Relaxed structures: K5NaS3

In K5NaS3, every Na atom was replaced by Li or Cu. Each began in the structure of K5NaS3, and the atoms and the lattice relaxed within its symmetry.

K5LiS3 (P-62m), relaxed in PBE (VASP):
{"group": "P-62m", "cell": {"a": 8.445, "c": 4.73}, "sites": [["K", "2c", "1/3", "2/3", 0], ["K", "3g", 0, 0.2709, 0.5], ["Li", "1a", 0, 0, 0], ["S", "3f", 0, 0.7189, 0]]}

K5CuS3 (P-62m), relaxed in PBE (VASP):
{"group": "P-62m", "cell": {"a": 8.42, "c": 4.806}, "sites": [["Cu", "1a", 0, 0, 0], ["K", "2c", "1/3", "2/3", 0], ["K", "3g", 0, 0.261, 0.5], ["S", "3f", 0, 0.7255, 0]]}

K5CuS3 (P-62m), held on the lattice of K5NaS3, relaxed in r2SCAN (VASP):
{"group": "P-62m", "cell": {"a": 8.586, "c": 4.595}, "sites": [["Cu", "1a", 0, 0, 0], ["K", "2c", "1/3", "2/3", 0], ["K", "3g", 0, 0.2586, 0.5], ["S", "3f", 0, 0.729, 0]]}

K5CuS3 (P-62m), held on the lattice of K5NaS3, relaxed in PBE (VASP):
{"group": "P-62m", "cell": {"a": 8.656, "c": 4.682}, "sites": [["Cu", "1a", 0, 0, 0], ["K", "2c", "1/3", "2/3", 0], ["K", "3g", 0, 0.2561, 0.5], ["S", "3f", 0, 0.7295, 0]]}
